Relaxed surfaces of Mo2Nb4C5 (C2/m)

Miller indices refer to the conventional cell with roughly a = 5.4 Å, b = 9.4 Å, c = 5.4 Å, beta = 109.5°. A slab's termination, or an adsorbate's site, needn't be the most stable one. Unless it was free, the lattice is the bulk crystal's, which may come from another functional.

A (131) slab (25 C, 10 Mo and 20 Nb atoms), relaxed in r2SCAN:
55
Lattice="6.9738 0 0 -2.8383 8.4937 0 0 0 23.7652" pbc="T T F"
C 4.127 1.333 7.373
C 1.391 2.813 7.426
C -1.348 4.276 7.363
C -2.76 8.461 7.355
C 2.75 5.656 7.481
Nb 6.245 2.102 7.62
Nb 3.538 3.51 7.616
Nb 4.809 6.314 7.598
Nb 2.17 7.834 7.597
Mo 2.005 0.871 7.684
Mo 0.723 4.728 7.687
Mo 6.934 0.043 9.686
C 2.113 0.698 9.666
Nb 4.238 1.41 9.694
Nb 1.364 2.812 9.74
C 3.466 3.515 9.7
Mo -1.392 4.183 9.688
C 0.673 4.913 9.687
Nb 2.775 5.644 9.683
C 4.846 6.341 9.657
Nb -0.029 7.027 9.728
C 2.063 7.764 9.678
Nb 2.059 0.673 11.836
C 4.1 8.431 11.841
C 4.174 1.375 11.883
Nb -0.684 2.076 11.929
C 1.41 2.813 11.924
Mo 3.506 3.38 11.893
C 5.552 4.219 11.896
Nb 0.615 4.884 11.899
Nb -2.079 6.36 11.866
C -0.042 7.024 11.869
Mo 2.004 7.863 11.872
Nb 5.539 4.216 14.037
Nb 4.147 8.431 14.025
Nb 4.111 1.339 14.071
C 6.235 2.051 14.099
Mo 1.414 2.707 14.079
C 3.448 3.479 14.087
C 0.664 4.903 14.108
Nb 2.736 5.599 14.082
C 4.837 6.331 14.078
Mo -0.072 7.06 14.078
C 2.044 7.729 14.065
Nb 2.103 0.647 16.145
Mo 6.343 1.879 16.081
Mo 4.788 6.515 16.078
Nb 1.972 7.733 16.149
Nb 3.341 3.41 16.168
Nb 0.702 4.929 16.168
C 2.76 5.588 16.285
C 4.12 8.431 16.339
C 4.221 1.417 16.392
C 1.297 2.783 16.411
C -0.116 6.967 16.402

A (10-1) slab (25 C, 10 Mo and 20 Nb atoms), relaxed in r2SCAN:
55
Lattice="6.2413 0 0 0 9.3462 0 0 0 24.1017" pbc="T T F"
C 1.52 4.673 7.429
C 4.636 1.572 7.494
C 4.636 7.774 7.494
C 1.524 1.539 7.569
C 1.524 7.807 7.569
Nb 0.022 3.031 7.695
Nb 3.012 3.019 7.708
Nb 0.022 6.315 7.695
Nb 3.012 6.327 7.708
Mo 3.131 0 7.764
Mo 6.142 0 7.817
Mo 1.569 4.673 9.699
C 6.199 0 9.782
Nb 4.609 1.571 9.824
C 3.074 3.126 9.807
C 6.204 3.095 9.776
C 3.074 6.22 9.807
C 6.204 6.252 9.776
Nb 4.609 7.776 9.824
Nb 1.527 1.567 9.872
Mo 4.601 4.673 9.911
Nb 1.527 7.779 9.872
Mo 6.237 0 11.874
Nb 6.169 3.089 12.049
Nb 6.169 6.257 12.049
C 1.519 1.548 12.051
C 4.64 1.565 12.051
Nb 3.111 3.089 12.053
C 4.64 4.673 12.051
Nb 3.111 6.257 12.053
C 1.519 7.798 12.051
C 4.64 7.781 12.051
Mo 3.043 0 12.227
Nb 1.511 1.567 14.229
Mo 4.679 4.673 14.19
Nb 1.511 7.779 14.229
C 3.08 0 14.319
Nb 4.671 1.571 14.278
C 3.076 3.095 14.326
C 6.206 3.126 14.295
C 6.206 6.22 14.295
C 3.076 6.252 14.326
Nb 4.671 7.776 14.278
Mo 1.47 4.673 14.402
Mo 3.138 0 16.285
Mo 6.149 0 16.338
Nb 0.027 3.019 16.394
Nb 3.017 3.031 16.406
Nb 0.027 6.327 16.394
Nb 3.017 6.315 16.406
C 1.515 1.539 16.533
C 1.515 7.807 16.533
C 4.643 1.572 16.608
C 4.643 7.774 16.608
C 1.518 4.673 16.673
